Relaxed structures from a DFT study of these cases:
- trihydrido(trimethylamine)aluminium adsorbed on amorphous Si3N4 with 4.3 NH2 and 4.3 NH per nm²
- the reaction AlH3(NMe3) → AlH3* + NMe3 (AlH3(NMe3) = trihydrido(trimethylamine)aluminium) on amorphous Si3N4 with 4.3 NH2 and 4.3 NH per nm²
- the reaction N-H* + AlH3(NMe3) → N-AlH2(NMe3)* + H2 (AlH3(NMe3) = trihydrido(trimethylamine)aluminium) on amorphous Si3N4 with 4.3 NH2 and 4.3 NH per nm²

They can include metastable forms and reference structures, such as a clean host or a free molecule. Learned potentials proposed many of the starting structures, and made any amorphous part.

A slab (AlC3H38N47Si31), relaxed in r2SCAN+rVV10 with the first 39 atoms held:
120
Lattice="10.7284 0 0 0.5929 10.8538 0 0 0 30" pbc="T T F"
H 2.188 4.547 6
H 5.754 2.33 6.18
H 10.494 4.26 6.169
H 3.997 7.335 6.398
H 6.981 8.052 6.418
H 3.483 2.948 6.589
H 6.258 10.457 6.727
H 5.228 4.858 6.786
Si 1.007 4.578 6.898
H 1.956 8.568 7.009
H 10.335 1.802 7.178
N 3.734 6.919 7.282
Si 5.192 1.868 7.478
N 3.711 2.662 7.536
N 8.811 6.255 7.483
H 2.967 10.382 7.474
N 5.474 0.144 7.553
H 8.732 0.884 7.606
H 11.187 8.916 7.608
N 0.959 6.191 7.706
Si 7.428 7.49 7.714
N 8.138 0.096 7.828
Si 4.791 5.75 7.882
Si 2.231 7.385 7.867
N 10.335 8.554 8.019
N 1.193 3.546 8.276
Si 10.277 6.88 8.401
N 3.258 10.443 8.433
Si 10.619 2.415 8.501
N 6.178 6.616 8.522
Si 6.696 0.455 8.708
N 6.376 2.136 8.84
Si 2.89 3.427 8.774
Si 9.291 9.658 8.783
Si 8.696 4.95 8.914
N 7.897 8.588 8.904
N 9.094 3.269 8.985
N 3.942 4.813 9.137
N 2.371 7.853 9.543
Si 2.253 0.801 9.607
N 0.535 1.143 9.566
Si 3.461 9.267 9.644
Si 7.492 3.031 9.844
N 9.791 5.968 9.791
N 7.275 4.748 9.897
N 3.073 2.263 9.993
N 4.972 8.665 9.997
Si 6.626 8.935 9.999
Si 6.41 6.202 10.218
N 7.107 10.533 10.339
N 9.658 10.52 10.303
Si 3.91 5.077 10.822
N 3.386 10.572 10.812
Si 10.531 0.262 10.907
Si 1.992 7.081 11.113
N 4.993 6.266 11.213
N 6.908 7.657 11.152
N 2.299 5.349 11.289
N 7.769 2.456 11.465
Si 10.031 5.766 11.462
Si 8.445 10.311 11.491
Si 3.633 2.442 11.622
N 4.625 3.777 11.607
Si 4.793 7.932 11.607
N 0.959 9.683 11.645
N 0.399 7.059 11.739
N 10.512 4.125 11.84
N 3.089 8.022 12.134
N 4.711 1.243 12.225
N 10.453 1.356 12.275
Si 9.42 2.783 12.278
N 8.951 8.827 12.31
Si 4.294 10.722 12.282
Si 1.449 4.271 12.404
Si 10.627 8.555 12.421
Si 6.424 1.746 12.535
H 5.063 4.01 12.494
N 8.712 6.059 12.518
N 2.197 2.685 12.574
Si 7.85 7.519 12.6
H 6.198 9.65 12.577
N 5.247 9.299 12.707
N 7.312 0.319 12.865
Si 2.129 9.331 12.884
Si 1.239 1.396 13.234
H 8.488 5.298 13.151
N 2.902 10.822 13.341
N 6.176 2.82 13.838
H 7.901 10.697 13.757
N 8.991 3.223 13.907
N 0.84 8.75 13.89
N 1.487 5.023 13.958
N 6.898 7.566 14.006
H 2.071 5.843 14.054
H 6.908 3.423 14.181
H 9.812 3.559 14.4
H 8.597 2.467 14.456
H 5.438 2.628 14.495
H 0.95 8.007 14.566
H 1.599 4.406 14.75
H 7.284 6.906 14.671
Al 5.577 8.698 14.694
N 0.767 1.823 14.844
H 4.061 8.178 14.938
H 10.675 1.322 15.164
H 6.025 10.194 15.158
H 1.509 1.642 15.51
H 6.412 6.029 16.349
H 4.697 6.41 16.562
H 8.059 7.796 16.552
N 5.981 8.047 16.768
C 5.702 6.616 16.93
H 7.536 9.42 17.012
C 7.358 8.357 17.169
H 4.028 8.601 17.28
H 5.241 9.878 17.458
C 5.047 8.816 17.6
H 5.778 6.315 17.983
H 7.527 8.107 18.224
H 5.167 8.555 18.659
